Relaxed structures from a DFT study of the asymmetric 53° grain boundary (-3 -15 1)/(-1 -15 3) in C49 ZrSi2

They can include metastable forms and reference structures, such as a clean host or a free molecule. Learned potentials proposed many of the starting structures, and made any amorphous part.

A form of the boundary (168 Si and 84 Zr atoms), relaxed in r2SCAN:
252
Lattice="11.6283 0 -0.0049 -2.9378 11.4588 0.0035 -0.0503 -3.3171 32.2168" pbc="T T T"
Si 2.606 1.165 0.017
Zr 8.41 8.888 0.128
Si -0.305 5.287 0.378
Si 5.513 5.295 0.359
Zr 8.428 1.675 0.621
Si 2.587 9.404 0.738
Si 10.759 0.272 0.776
Zr 4.931 8 0.884
Si 7.85 4.394 1.11
Si 2.017 4.407 1.15
Zr 4.935 0.791 1.369
Si -0.897 8.533 1.497
Si 4.338 10.842 1.532
Zr 1.433 7.121 1.654
Si 4.335 3.506 1.89
Si 10.171 3.521 1.907
Zr 1.447 -0.087 2.132
Si 7.267 7.64 2.254
Si 0.841 9.961 2.305
Zr 9.586 6.237 2.377
Si 6.685 2.633 2.606
Si 0.859 2.628 2.665
Zr 6.675 10.472 2.906
Si 3.778 6.727 2.991
Zr 6.115 5.332 3.102
Si 9.009 9.069 3.081
Si 9.036 1.742 3.397
Si 3.186 1.762 3.389
Zr 3.199 9.593 3.628
Si 5.537 8.153 3.821
Zr 2.569 4.45 3.935
Si 0.243 5.935 3.869
Si 5.542 0.874 4.129
Si -0.284 0.883 4.177
Zr -0.299 8.697 4.417
Si 8.475 5.003 4.515
Si 2.072 7.313 4.571
Zr -0.858 3.588 4.706
Si 7.83 0 4.912
Si 2.028 -0.056 4.981
Si 4.922 4.042 5.146
Zr 7.875 7.791 5.195
Zr 7.263 2.702 5.33
Si 1.381 10.61 5.544
Si -1.461 6.331 5.623
Si 7.265 10.578 5.657
Zr 4.398 6.811 5.916
Si 6.677 5.39 6.021
Zr 3.806 1.808 6.114
Si 1.323 3.278 6.326
Si -2.069 9.709 6.377
Si 3.852 9.668 6.357
Zr 1.007 6.076 6.655
Si 9.546 2.395 6.833
Si 3.254 4.411 6.92
Zr 0.233 0.861 6.979
Si 6.157 8.913 7.048
Si 1.588 8.747 7.178
Zr 8.36 0.058 7.672
Si 5.996 2.724 7.818
Si -0.708 7.982 7.777
Si 5.308 0.566 8.12
Zr 8.062 4.434 8.166
Si 5.212 5.089 8.173
Zr 2.875 -0.772 8.276
Si 8.601 7.216 8.408
Si 4.922 7.536 8.485
Si 2.603 7.095 8.641
Zr -0.112 3.614 8.787
Si 9.253 2.212 9.1
Zr 3.265 9.739 9.181
Zr 3.577 2.743 9.447
Si 0.42 6.237 9.379
Si 0.41 -0.952 9.456
Si 1.212 1.298 9.508
Si 6.643 6.283 9.645
Zr 6.834 8.95 9.824
Si 9.812 5.423 10.069
Zr 6.884 1.814 10.336
Si 4.004 5.382 10.282
Si 4.586 0.375 10.427
Zr -1.312 8.157 10.545
Si 0.998 9.522 10.456
Si 8.133 -0.527 10.802
Si 1.681 4.475 10.78
Si 7.526 4.448 10.948
Zr 10.468 0.923 11.048
Si 4.562 8.678 11.269
Zr 2.228 7.229 11.392
Si -0.626 3.648 11.571
Si 5.185 3.608 11.596
Zr 2.255 0.055 11.781
Si 8.644 10.063 11.874
Si 8.062 7.766 11.964
Zr 5.756 6.364 12.209
Si 8.705 2.72 12.345
Si 2.853 2.752 12.295
Zr 5.775 -0.843 12.564
Si -0.09 6.906 12.694
Si 0.491 9.242 12.757
Zr 9.25 5.475 12.863
Si 0.538 1.878 13.062
Si 6.358 1.856 13.095
Zr 6.326 9.742 13.302
Si 3.421 6.015 13.5
Si 3.999 8.347 13.547
Zr 1.115 4.594 13.583
Si 4.02 0.979 13.816
Si 9.853 0.979 13.817
Zr -1.819 8.855 14.098
Si 6.937 5.118 14.242
Zr 4.599 3.699 14.348
Si 7.499 7.464 14.273
Si 1.696 0.117 14.569
Si 7.529 0.104 14.572
Zr 1.674 7.976 14.866
Si -1.208 4.239 14.963
Si -0.643 6.562 14.994
Zr 8.104 2.819 15.104
Si 5.2 -0.768 15.339
Si 11.006 -0.776 15.339
Zr 5.18 7.09 15.635
Si 2.275 3.357 15.696
Zr -0.042 1.942 15.842
Si 2.847 5.681 15.774
Si 2.865 -1.659 16.117
Si 8.7 -1.652 16.097
Si 5.78 2.467 16.443
Zr 8.669 6.206 16.375
Si 6.352 4.791 16.522
Zr 3.447 1.058 16.583
Si -2.38 8.924 16.878
Si 3.427 8.916 16.879
Zr 0.522 5.329 17.114
Si 9.269 1.586 17.223
Si 9.834 3.909 17.254
Zr 6.953 0.172 17.351
Si 1.098 8.044 17.645
Si 6.931 8.031 17.649
Si 1.128 0.684 17.944
Zr 4.027 4.449 17.87
Si 1.69 3.03 17.975
Zr 10.445 -0.707 18.12
Si -1.226 7.169 18.4
Si 4.607 7.169 18.401
Zr 7.512 3.554 18.635
Si 4.628 -0.199 18.671
Si 5.206 2.133 18.718
Zr 2.3 -1.594 18.916
Si 2.269 6.292 19.122
Si 8.089 6.27 19.155
Zr -0.623 2.673 19.355
Si 8.136 -1.094 19.46
Si 8.717 1.242 19.523
Zr 2.852 8.991 19.654
Si -0.079 5.428 19.872
Si 5.774 5.396 19.923
Zr 2.87 1.784 20.009
Si -0.017 -1.915 20.343
Si 0.565 0.382 20.254
Zr 6.372 8.093 20.436
Si 3.442 4.541 20.621
Si 9.252 4.5 20.647
Zr 6.398 0.919 20.825
Si 4.064 -0.53 20.948
Zr -1.842 7.225 21.169
Si 1.1 3.7 21.269
Si 6.945 3.673 21.438
Si 0.494 8.675 21.416
Zr 9.938 -0.009 21.673
Si 7.629 -1.374 21.762
Si 4.04 7.773 21.791
Si 4.623 2.766 21.936
Zr 1.743 6.334 21.882
Si -1.185 2.725 22.148
Zr 1.793 -0.802 22.393
Si 1.984 1.865 22.573
Si 7.415 6.85 22.709
Si 8.207 1.911 22.838
Zr 5.05 5.405 22.771
Si 8.217 9.1 22.761
Zr 5.362 -1.59 23.037
Si -0.626 5.936 23.117
Zr 8.739 4.534 23.431
Si 6.023 1.053 23.576
Si 3.704 0.612 23.733
Si 0.026 0.932 23.809
Zr 5.752 8.92 23.942
Si 3.415 3.059 24.044
Zr 0.565 3.714 24.051
Si 3.319 7.582 24.097
Si 9.335 0.166 24.44
Si 2.63 5.424 24.399
Zr 0.267 8.09 24.546
Si 7.039 -0.599 25.039
Si 2.469 -0.765 25.169
Zr 8.394 7.287 25.239
Si 5.372 3.737 25.297
Si -0.919 5.753 25.384
Zr 7.62 2.072 25.562
Si 10.695 -1.561 25.84
Si 4.775 -1.52 25.86
Si 7.303 4.87 25.892
Zr 4.821 6.341 26.103
Si 1.949 2.758 26.196
Zr 4.229 1.337 26.302
Si 1.361 -2.43 26.561
Si 10.087 1.817 26.594
Si 7.246 -2.462 26.674
Zr 1.363 5.446 26.887
Zr 0.751 0.357 27.022
Si 3.704 4.107 27.072
Si 6.598 8.204 27.236
Si 0.796 8.148 27.306
Zr 9.484 4.56 27.511
Si 6.555 0.835 27.647
Si 0.152 3.145 27.703
Zr 8.926 -0.548 27.8
Si 8.911 7.265 28.041
Si 3.084 7.274 28.088
Si 8.383 2.213 28.349
Zr 6.058 3.698 28.282
Si 3.089 -0.005 28.396
Zr 5.428 -1.445 28.589
Si -0.41 6.406 28.82
Si 5.441 6.386 28.829
Si -0.382 -0.921 29.137
Zr 2.511 2.816 29.115
Si 4.849 1.421 29.226
Zr 1.952 -2.324 29.311
Si 1.941 5.515 29.611
Si 7.767 5.52 29.552
Zr -0.959 1.911 29.84
Si 7.785 -1.813 29.912
Si 1.359 0.508 29.964
Zr 7.179 8.235 30.085
Si -1.545 4.627 30.31
Si 4.292 4.642 30.328
Zr 7.193 1.027 30.563
Si 4.289 -2.694 30.686
Si 9.524 -0.385 30.721
Zr 3.692 7.357 30.848
Si 6.61 3.741 31.067
Si 0.776 3.754 31.108
Zr 3.696 0.148 31.334
Si -2.132 7.876 31.442
Si 6.039 -1.256 31.479
Zr 0.198 6.473 31.597
Si 8.931 2.861 31.839
Si 3.114 2.853 31.858
Zr 0.216 -0.74 32.09
Si 6.02 6.984 32.2

A form of the boundary (176 Si and 88 Zr atoms), relaxed in r2SCAN:
264
Lattice="11.6283 0 0.0009 -2.9378 11.4588 -0.0059 1.1291 -5.3417 33.7956" pbc="T T T"
Si 2.611 1.158 0.022
Zr 8.404 8.89 0.139
Si -0.311 5.284 0.37
Si 5.505 5.29 0.396
Zr 8.426 1.682 0.617
Si 2.595 9.413 0.734
Si 10.76 0.28 0.779
Zr 4.929 8.005 0.881
Si 2.026 4.404 1.13
Si 7.838 4.389 1.145
Zr 4.937 0.793 1.391
Si -0.9 8.517 1.501
Si 4.336 10.85 1.526
Zr 1.441 7.117 1.622
Si 4.352 3.504 1.888
Si 10.168 3.518 1.878
Zr 1.463 -0.101 2.134
Si 7.253 7.631 2.262
Si 0.845 9.949 2.293
Zr 9.572 6.221 2.402
Si 0.888 2.617 2.63
Si 6.681 2.634 2.653
Zr 6.67 10.481 2.881
Si 3.771 6.744 2.988
Si 8.991 9.064 3.071
Zr 6.089 5.339 3.163
Si 3.203 1.738 3.431
Si 9.02 1.744 3.386
Zr 3.181 9.59 3.633
Si 0.281 5.893 3.752
Si 5.52 8.175 3.799
Zr 2.617 4.452 3.893
Si 5.522 0.842 4.178
Si 11.372 0.856 4.16
Zr -0.322 8.681 4.422
Si 2.034 7.298 4.527
Zr -0.856 3.595 4.582
Si 8.409 4.998 4.616
Si 2.044 -0.024 4.922
Si 7.853 -0.035 4.892
Zr 7.832 7.794 5.178
Si 4.925 4.098 5.32
Zr 7.27 2.664 5.396
Si -1.443 6.358 5.442
Si 7.324 10.551 5.63
Si 4.345 -0.887 5.655
Zr 4.332 6.938 5.881
Si 1.411 3.305 6.051
Zr 3.76 1.802 6.224
Si 6.664 5.463 6.262
Si -2.077 9.63 6.447
Si 3.756 9.74 6.387
Si 9.656 2.183 6.491
Zr 0.964 6.072 6.595
Zr 0.382 0.837 6.978
Si 3.294 4.536 7.017
Si 6.123 8.856 7.094
Si 0.238 8.74 7.158
Zr 8.579 0.01 7.6
Zr 9.185 4.761 7.625
Si 6.251 1.484 7.754
Si 2.565 8.009 7.91
Si 6.729 3.83 8.143
Si -1.736 7.36 8.162
Zr 4.682 -0.745 8.352
Si 4.899 7.358 8.477
Si 10.308 2.387 8.66
Zr 1.192 3.67 8.693
Si 2.48 1.3 8.879
Si 7.538 6.503 9.045
Si 1.745 -0.848 9.077
Si 1.605 6.302 9.272
Zr 8.103 9.198 9.258
Zr 4.56 2.963 9.398
Si 7.096 -1.08 9.618
Si -0.676 5.623 9.683
Si 5.231 5.556 9.884
Zr 8.009 2.193 10.082
Zr -0.098 8.36 10.156
Si 5.74 0.757 10.348
Si 9.29 -0.276 10.431
Si 8.679 4.813 10.522
Si 2.888 4.776 10.577
Zr -0.022 1.18 10.673
Si 5.801 8.931 10.801
Zr 3.453 7.621 10.861
Si 0.514 3.892 11.329
Si 6.352 3.904 11.364
Si 1.116 -1.145 11.467
Zr 3.395 0.332 11.488
Si 9.221 8.037 11.505
Zr 6.942 6.634 11.8
Si 9.857 3.03 12.017
Si 4.018 3.022 12.096
Si 1.715 9.48 12.088
Zr 6.999 -0.539 12.335
Si 1.114 7.23 12.335
Zr -1.197 5.79 12.508
Si 1.695 2.155 12.74
Si 7.542 2.172 12.807
Zr 10.45 -1.418 12.951
Si 4.583 6.294 13.075
Si 5.202 8.592 13.107
Zr 2.268 4.916 13.287
Si 5.19 1.274 13.532
Si 11.009 1.291 13.469
Zr -0.623 9.158 13.71
Si 8.112 5.427 13.883
Si 8.69 7.761 13.868
Zr 5.771 4.018 14.062
Si 2.88 0.409 14.246
Si 8.722 0.396 14.266
Zr 2.845 8.284 14.466
Si -0.041 4.552 14.632
Si 0.527 6.875 14.643
Zr 9.282 3.139 14.783
Si 0.554 -0.491 14.989
Si 6.357 -0.475 15.029
Zr 6.361 7.386 15.26
Si 3.444 3.662 15.376
Si 4.02 6.002 15.4
Zr 1.126 2.242 15.506
Si 4.04 -1.36 15.749
Si 9.873 -1.352 15.745
Zr 9.841 6.508 16.023
Si 6.957 2.763 16.134
Si 7.529 5.098 16.178
Zr 4.621 1.362 16.284
Si 7.538 -2.255 16.526
Si 1.728 -2.226 16.501
Zr 1.703 5.635 16.763
Si 10.441 1.885 16.874
Si -0.619 4.215 16.919
Zr 8.119 0.466 17.03
Si 8.094 8.326 17.292
Si 2.284 8.355 17.267
Zr 5.202 4.738 17.509
Si 2.293 1.002 17.615
Si 2.866 3.337 17.659
Zr -0.019 -0.408 17.77
Si -0.051 7.453 18.048
Si 5.782 7.46 18.044
Zr 8.696 3.859 18.286
Si 5.802 0.098 18.393
Si 6.378 2.438 18.417
Zr 3.461 -1.286 18.532
Si 3.465 6.575 18.764
Si 9.268 6.591 18.804
Zr 0.54 2.962 19.01
Si 9.295 -0.774 19.15
Si 9.863 1.548 19.161
Zr 6.977 -2.184 19.326
Si 1.1 5.704 19.526
Si 6.942 5.691 19.547
Zr 4.051 2.083 19.731
Si 1.132 -1.661 19.925
Si 1.71 0.674 19.91
Zr 10.445 -3.058 20.083
Si -1.186 4.809 20.324
Si 4.632 4.826 20.261
Zr 7.554 1.184 20.506
Si 4.62 -2.492 20.685
Si 5.239 -0.194 20.717
Zr -0.628 7.518 20.841
Si 2.28 3.928 20.986
Si 8.128 3.946 21.053
Zr 11.019 0.31 21.285
Si 8.708 -1.13 21.458
Zr 2.823 6.64 21.458
Si 8.107 -3.379 21.705
Si 5.804 3.079 21.696
Si -0.035 3.07 21.776
Zr 2.881 -0.534 21.992
Si 0.601 -1.936 22.288
Zr 6.427 5.769 22.305
Si 8.707 7.245 22.326
Si 3.47 2.197 22.429
Si 9.308 2.209 22.464
Zr 6.37 -1.52 22.932
Si 4.021 -2.831 22.991
Zr 9.844 4.92 23.12
Si 6.934 1.324 23.215
Si 1.143 1.287 23.271
Si 4.082 5.343 23.444
Si 0.532 6.376 23.361
Zr 9.92 -2.259 23.636
Zr 1.813 3.908 23.711
Si 4.592 0.544 23.909
Si 10.498 0.477 24.11
Si 2.726 7.181 24.175
Zr 5.263 3.137 24.395
Zr 1.72 -3.097 24.535
Si 8.217 -0.202 24.521
Si 2.284 -0.402 24.748
Si 8.078 6.948 24.716
Si 7.343 4.8 24.914
Zr 8.631 2.43 25.1
Si -0.486 3.713 25.133
Si 4.923 -1.258 25.316
Zr 5.141 6.845 25.441
Si 11.558 -1.26 25.631
Si 3.094 2.27 25.65
Si 7.257 -1.909 25.883
Si 3.571 4.616 26.039
Zr 0.637 1.34 26.168
Zr 1.243 6.09 26.192
Si 9.584 -2.64 26.634
Si 3.699 -2.755 26.699
Si 6.528 1.564 26.776
Zr 9.44 5.263 26.815
Zr 8.858 0.028 27.198
Si 11.899 -3.529 27.346
Si 0.166 3.917 27.302
Si 6.066 -3.64 27.406
Si 3.158 0.637 27.531
Zr 6.062 4.298 27.569
Si 8.411 2.795 27.742
Zr 5.49 -0.837 27.911
Si 5.477 6.987 28.137
Si 2.498 -4.451 28.163
Si 11.265 -0.257 28.351
Zr 2.552 3.436 28.396
Si 4.897 2.002 28.473
Zr 1.99 -1.694 28.615
Si 1.97 6.135 28.901
Si 7.778 6.124 28.87
Si 1.413 1.102 29.177
Zr 10.678 2.506 29.211
Si 7.788 -1.197 29.266
Zr 10.144 -2.58 29.371
Si -1.549 5.245 29.632
Si 4.3 5.259 29.614
Zr 7.205 1.648 29.9
Si 4.302 -2.075 29.994
Si 9.541 0.207 30.041
Zr 6.642 -3.489 30.159
Si 0.802 4.356 30.407
Si 6.619 4.363 30.362
Zr 3.733 0.762 30.629
Si 0.831 -2.963 30.722
Si 6.052 -0.644 30.805
Zr 3.152 -4.381 30.911
Si 3.141 3.467 31.14
Si 8.934 3.483 31.163
Zr 0.25 -0.121 31.391
Si 8.977 -3.848 31.5
Si 2.569 -1.531 31.531
Zr 8.359 6.202 31.659
Si -0.346 2.582 31.915
Si 5.47 2.596 31.905
Zr 8.381 -1.017 32.171
Si 5.486 -4.75 32.266
Si 10.722 -2.416 32.291
Zr 4.885 5.308 32.401
Si 1.984 1.711 32.648
Si 7.796 1.696 32.662
Zr 4.894 -1.905 32.911
Si -0.938 5.82 33.014
Si 7.228 -3.313 33.059
Zr 1.396 4.419 33.176
Si 4.317 0.811 33.397
Si 10.133 0.816 33.422
Zr 1.418 -2.79 33.654
Si 7.211 4.943 33.771
